Relaxed crystal structures

Sr4ON2 (P63/mmc), relaxed in r2SCAN:
{"group": "P6_3/mmc", "cell": {"a": 3.752, "c": 26.437}, "sites": [["Sr", "4e", 0, 0, 0.1918], ["Sr", "4f", "1/3", "2/3", 0.0831], ["O", "2c", "1/3", "2/3", 0.25], ["N", "4f", "1/3", "2/3", 0.6266]]}

Sr4ON2 (Fd-3m), relaxed in r2SCAN:
{"group": "Fd-3m", "origin": 2, "cell": {"a": 10.783}, "sites": [["Sr", "32e", 0.2597, 0.2597, 0.2597], ["O", "8a", 0.125, 0.125, 0.125], ["N", "16d", 0.5, 0.5, 0.5]]}

Sr4ON2 (Pnma), relaxed in r2SCAN:
{"group": "Pnma", "cell": {"a": 11.02, "b": 3.779, "c": 13.352}, "sites": [["O", "4c", 0.7651, 0.25, 0.6481], ["N", "4c", 0.4292, 0.25, 0.1092], ["N", "4c", 0.4146, 0.25, 0.6079], ["Sr", "4c", 0.2227, 0.25, 0.186], ["Sr", "4c", 0.1401, 0.25, 0.4825], ["Sr", "4c", 0.4842, 0.25, 0.7945], ["Sr", "4c", 0.4184, 0.25, 0.4185]]}

Sr4N2S (Pnma), relaxed in r2SCAN:
{"group": "Pnma", "cell": {"a": 11.665, "b": 3.928, "c": 13.881}, "sites": [["S", "4c", 0.7551, 0.25, 0.6598], ["N", "4c", 0.4251, 0.25, 0.1054], ["N", "4c", 0.4267, 0.25, 0.6075], ["Sr", "4c", 0.209, 0.25, 0.165], ["Sr", "4c", 0.1214, 0.25, 0.4787], ["Sr", "4c", 0.5208, 0.25, 0.7846], ["Sr", "4c", 0.4233, 0.25, 0.4264]]}

Sr4ON2 (P4122), relaxed in r2SCAN:
{"group": "P4_122", "cell": {"a": 7.562, "c": 10.785}, "sites": [["O", "4a", 0, 0.2482, 0], ["N", "4a", 0, 0.7444, 0], ["N", "4b", 0.5, 0.7429, 0], ["Sr", "8d", 0.0203, 0.2309, 0.2426], ["Sr", "8d", 0.4877, 0.2315, 0.2733]]}

Sr4ON2 (P-1), relaxed in r2SCAN:
{"group": "P-1", "cell": {"a": 6.572, "b": 6.564, "c": 12.235, "alpha": 95.29, "beta": 80.01, "gamma": 119.83}, "sites": [["Sr", "2i", 0.3193, 0.3229, 0.1224], ["Sr", "2i", 0.637, 0.0395, 0.1242], ["Sr", "2i", 0.9214, 0.6376, 0.1236], ["Sr", "2i", 0.2055, 0.0366, 0.3755], ["Sr", "2i", 0.8391, 0.3031, 0.3861], ["Sr", "2i", 0.5812, 0.6733, 0.3771], ["N", "2i", 0.3207, 0.6676, 0.0389], ["N", "2i", 0.923, -0.0015, 0.234], ["N", "2i", 0.5788, 0.3354, 0.2602], ["O", "1f", 0.5, 0, 0.5], ["O", "2i", 0.8441, 0.6679, 0.4985]]}

Sr4ON2 (C2/m), relaxed in r2SCAN:
{"group": "C2/m", "cell": {"a": 12.325, "b": 3.805, "c": 6.743, "beta": 104.01}, "sites": [["O", "2a", 0, 0, 0], ["N", "4i", 0.2377, 0, 0.7432], ["Sr", "4i", 0.1484, 0, 0.3443], ["Sr", "4i", 0.6272, 0, 0.8948]]}

Sr4ON2 (P2/m), relaxed in r2SCAN:
{"group": "P2/m", "cell": {"a": 6.536, "b": 3.771, "c": 53.208, "beta": 92.57}, "sites": [["O", "1a", 0, 0, 0], ["O", "1e", 0.5, 0.5, 0], ["Sr", "2m", 0.3435, 0, 0.0274], ["Sr", "2n", 0.8433, 0.5, 0.0273], ["O", "2m", 0.6842, 0, 0.0548], ["O", "2n", 0.1892, 0.5, 0.0547], ["Sr", "2m", 0.0282, 0, 0.082], ["Sr", "2n", 0.5331, 0.5, 0.0821], ["O", "2m", 0.3745, 0, 0.1124], ["N", "2n", 0.874, 0.5, 0.1125], ["Sr", "2m", 0.7253, 0, 0.1356], ["Sr", "2n", 0.211, 0.5, 0.1361], ["N", "2m", 1.0404, 0, 0.1679], ["N", "2m", 0.215, 0, 0.1781], ["Sr", "2m", 0.5217, 0, 0.2108], ["Sr", "2n", 1.0354, 0.5, 0.2091], ["N", "2m", 0.873, 0, 0.2364], ["N", "2n", 0.3745, 0.5, 0.2369], ["Sr", "2m", 0.2129, 0, 0.2617], ["Sr", "2n", 0.7186, 0.5, 0.2615], ["Sr", "2m", 0.8534, 0, 0.3426], ["Sr", "2n", 0.3531, 0.5, 0.3424], ["N", "2m", 0.1963, 0, 0.3684], ["N", "2n", 0.6964, 0.5, 0.3685], ["Sr", "2m", 0.5394, 0, 0.3942], ["Sr", "2n", 1.0396, 0.5, 0.3944], ["Sr", "2m", 0.1569, 0, 0.4742], ["Sr", "2n", 0.6566, 0.5, 0.474], ["N", "1g", 0.5, 0, 0.5], ["N", "1f", 0, 0.5, 0.5]]}

Sr4ON2 (P2/m), relaxed in r2SCAN:
{"group": "P2/m", "cell": {"a": 6.528, "b": 3.78, "c": 26.755, "beta": 84.69}, "sites": [["N", "2m", 0.082, 0, 0.0102], ["Sr", "2m", 0.3588, 0, 0.074], ["Sr", "2n", 0.8737, 0.5, 0.0722], ["O", "2m", 0.6857, 0, 0.1208], ["N", "2n", 0.1818, 0.5, 0.1212], ["Sr", "2m", 0.9996, 0, 0.1796], ["Sr", "2n", 0.4876, 0.5, 0.1804], ["N", "2m", 0.3085, 0, 0.2434], ["O", "2n", 0.8019, 0.5, 0.2424], ["Sr", "2m", 0.6214, 0, 0.2866], ["Sr", "2n", 0.1222, 0.5, 0.2878], ["Sr", "2m", 0.1863, 0, 0.4486], ["Sr", "2n", 0.6858, 0.5, 0.4481], ["N", "1g", 0.5, 0, 0.5], ["N", "1f", 0, 0.5, 0.5]]}

Sr4ON2 (Cmc21), relaxed in r2SCAN:
{"group": "Cmc2_1", "cell": {"a": 3.693, "b": 12.311, "c": 12.305}, "sites": [["N", "4a", 0, 0.1113, 0.235], ["O", "4a", 0, 0.3658, 0.0582], ["N", "4a", 0, 0.3663, 0.4266], ["Sr", "4a", 0, 0.0045, -0.0104], ["Sr", "4a", 0, 0.4705, 0.239], ["Sr", "4a", 0, 0.2758, 0.6106], ["Sr", "4a", 0, 0.2758, 0.8744]]}

Sr4ON2 (Cmc21), relaxed in r2SCAN+rVV10:
{"group": "Cmc2_1", "cell": {"a": 3.679, "b": 12.259, "c": 12.241}, "sites": [["N", "4a", 0, 0.1115, 0.235], ["O", "4a", 0, 0.3652, 0.0569], ["N", "4a", 0, 0.3669, 0.425], ["Sr", "4a", 0, 0.0032, -0.0129], ["Sr", "4a", 0, 0.4699, 0.2373], ["Sr", "4a", 0, 0.2764, 0.6096], ["Sr", "4a", 0, 0.2758, 0.8728]]}

Sr4ON2 (P21/c), relaxed in r2SCAN:
{"group": "P2_1/c", "cell": {"a": 7.409, "b": 6.59, "c": 6.942, "beta": 117.64}, "sites": [["Sr", "4e", 0.0815, 0.1746, 0.366], ["Sr", "4e", 0.3617, 0.6246, 0.607], ["O", "2a", 0, 0, 0], ["N", "4e", 0.2768, 0.5292, 0.2064]]}
